Relaxed crystal structures

LiNi2H3P4O14 (Cc), relaxed in r2SCAN+U:
{"group": "Cc", "cell": {"a": 10.956, "b": 12.731, "c": 8.895, "beta": 123.28}, "sites": [["Li", "4a", -0.0037, 0.1412, -0.0026], ["Ni", "4a", 0.0038, 0.0938, 0.509], ["Ni", "4a", 0.2527, 0.2509, 0.7599], ["H", "4a", 0.1639, 0.3914, 0.96], ["H", "4a", 0.2286, 0.2476, 0.2492], ["H", "4a", 0.3385, 0.1075, 0.5482], ["P", "4a", 0.0733, 0.2866, 0.3296], ["P", "4a", 0.2259, 0.0437, 0.9427], ["P", "4a", 0.2806, 0.458, 0.5736], ["P", "4a", 0.4332, 0.2151, 0.1908], ["O", "4a", 0.0945, 0.3124, 0.7954], ["O", "4a", 0.099, 0.0282, 0.9621], ["O", "4a", 0.1192, 0.2402, 0.2054], ["O", "4a", 0.1204, 0.2163, 0.49], ["O", "4a", 0.1616, 0.3931, 0.3997], ["O", "4a", 0.1855, 0.1048, 0.775], ["O", "4a", 0.2016, 0.4405, 0.0663], ["O", "4a", 0.3003, 0.0595, 0.4429], ["O", "4a", 0.3199, 0.3968, 0.7403], ["O", "4a", 0.3475, 0.1058, 0.1145], ["O", "4a", 0.3838, 0.2601, 0.3062], ["O", "4a", 0.3902, 0.2829, 0.0268], ["O", "4a", 0.4075, 0.4726, 0.5542], ["O", "4a", 0.4127, 0.1899, 0.7198]]}

Li3Ni5O10 (P1), relaxed in r2SCAN+U:
{"group": "P1", "cell": {"a": 4.951, "b": 5.778, "c": 6.401, "alpha": 105.18, "beta": 96.87, "gamma": 106.78}, "sites": [["Li", "1a", 0, 0, 0], ["Li", "1a", 0.203, 0.3999, 0.3994], ["Li", "1a", 0.4019, 0.8029, 0.7913], ["Ni", "1a", 0.001, 0.4986, 0.9963], ["Ni", "1a", 0.2003, 0.8947, 0.3921], ["Ni", "1a", 0.4046, 0.299, 0.7975], ["Ni", "1a", 0.6016, 0.6928, 0.1998], ["Ni", "1a", 0.8015, 0.1055, 0.5883], ["O", "1a", 0.1278, 0.4422, 0.7247], ["O", "1a", 0.1358, 0.976, 0.6847], ["O", "1a", 0.2708, 0.8213, 0.1045], ["O", "1a", 0.2887, 0.3697, 0.075], ["O", "1a", 0.4672, 0.2268, 0.5125], ["O", "1a", 0.4844, 0.762, 0.4693], ["O", "1a", 0.6988, 0.6219, 0.9202], ["O", "1a", 0.7039, 0.1805, 0.8874], ["O", "1a", 0.9111, 0.0106, 0.298], ["O", "1a", 0.9326, 0.5667, 0.2795]]}

LiNi3O4 (C2/m), relaxed in r2SCAN+U:
{"group": "C2/m", "cell": {"a": 8.236, "b": 8.272, "c": 5.823, "beta": 134.65}, "sites": [["Li", "2a", 0, 0, 0], ["Li", "2c", 0, 0, 0.5], ["Ni", "2b", 0, 0.5, 0], ["Ni", "2d", 0, 0.5, 0.5], ["Ni", "4e", 0.25, 0.25, 0], ["Ni", "4f", 0.25, 0.25, 0.5], ["O", "4g", 0, 0.2453, 0], ["O", "4h", 0, 0.2702, 0.5], ["O", "4i", 0.2634, 0, 0.9872], ["O", "4i", 0.2826, 0, 0.532]]}

LiNi2O4 (Imma), relaxed in r2SCAN+U:
{"group": "Imma", "cell": {"a": 5.569, "b": 5.575, "c": 8.325}, "sites": [["Li", "4e", 0, 0.25, 0.6379], ["Ni", "4a", 0, 0, 0], ["Ni", "4c", 0.25, 0.25, 0.25], ["O", "8h", 0, 0.0256, 0.2238], ["O", "8i", 0.2223, 0.25, 0.0009]]}

LiNi2O4 (Imma), relaxed in HSE06:
{"group": "Imma", "cell": {"a": 5.542, "b": 5.55, "c": 8.303}, "sites": [["Li", "4e", 0, 0.25, 0.6386], ["Ni", "4a", 0, 0, 0], ["Ni", "4c", 0.25, 0.25, 0.25], ["O", "8h", 0, 0.0276, 0.223], ["O", "8i", 0.2207, 0.25, 0.0009]]}

Ni3(PO4)2 (P21/c), relaxed in r2SCAN+U:
{"group": "P2_1/c", "cell": {"a": 5.833, "b": 4.705, "c": 10.119, "beta": 91.08}, "sites": [["Ni", "2a", 0, 0, 0], ["Ni", "4e", 0.2576, 0.0134, 0.7261], ["P", "4e", 0.249, 0.578, 0.9052], ["O", "4e", 0.0341, 0.7345, 0.838], ["O", "4e", 0.2325, 0.2452, 0.3986], ["O", "4e", 0.2437, 0.6921, 0.0478], ["O", "4e", 0.4488, 0.7003, 0.827]]}

NiO(OH) (Cm), relaxed in r2SCAN+U:
{"group": "Cm", "cell": {"a": 5.282, "b": 2.814, "c": 4.57, "beta": 104.83}, "sites": [["Ni", "2a", 0, 0, 0], ["O", "2a", 0.3982, 0, 0.2178], ["O", "2a", 0.5984, 0, 0.773], ["H", "2a", 0.5128, 0, 0.5391]]}

Ni2P2O7 (C2/m), relaxed in r2SCAN+U:
{"group": "C2/m", "cell": {"a": 6.435, "b": 8.252, "c": 4.472, "beta": 102.88}, "sites": [["Ni", "4g", 0, 0.3135, 0], ["P", "4i", 0.2205, 0, 0.4079], ["O", "2c", 0, 0, 0.5], ["O", "4i", 0.3796, 0, 0.7171], ["O", "8j", 0.2298, 0.1541, 0.2235]]}

LiNiPO4 (Cmcm), relaxed in r2SCAN+U:
{"group": "Cmcm", "cell": {"a": 5.375, "b": 8.142, "c": 6.111}, "sites": [["Li", "4c", 0, 0.3295, 0.25], ["Ni", "4a", 0, 0, 0], ["P", "4c", 0, 0.6491, 0.25], ["O", "8f", 0, 0.2462, 0.5443], ["O", "8g", 0.2308, 0.531, 0.25]]}

Li2NiP2O7 (P21), relaxed in r2SCAN+U:
{"group": "P2_1", "cell": {"a": 4.926, "b": 8.146, "c": 7.069, "beta": 109.24}, "sites": [["Li", "2a", 0.1472, 0, 0.4117], ["Li", "2a", 0.3342, 0.3277, 0.8509], ["Ni", "2a", 0.2968, 0.687, 0.7798], ["P", "2a", 0.1061, 0.9989, 0.9811], ["P", "2a", 0.289, 0.3904, 0.4141], ["O", "2a", 0.0778, 0.4948, 0.8826], ["O", "2a", 0.1056, 0.5174, 0.2462], ["O", "2a", 0.1187, 0.2332, 0.4014], ["O", "2a", 0.2698, 0.8396, 0.9954], ["O", "2a", 0.2995, 0.1483, 0.0155], ["O", "2a", 0.3203, 0.4794, 0.6098], ["O", "2a", 0.4203, 0.8648, 0.6127]]}

LiNiP3O9 (R3), relaxed in r2SCAN+U:
{"group": "R3", "cell": {"a": 9.978, "c": 6.903}, "sites": [["Li", "3a", 0, 0, 0], ["Ni", "3a", 0, 0, 0.3681], ["P", "9b", 0.1066, 0.7646, 0.217], ["O", "9b", 0.0558, 0.708, 0.4341], ["O", "9b", 0.0706, 0.8893, 0.1685], ["O", "9b", 0.1941, 0.0667, 0.5248]]}

NiO (Fm-3m), relaxed in r2SCAN+U:
{"group": "Fm-3m", "cell": {"a": 4.183}, "sites": [["Ni", "4a", 0, 0, 0], ["O", "4b", 0.5, 0.5, 0.5]]}
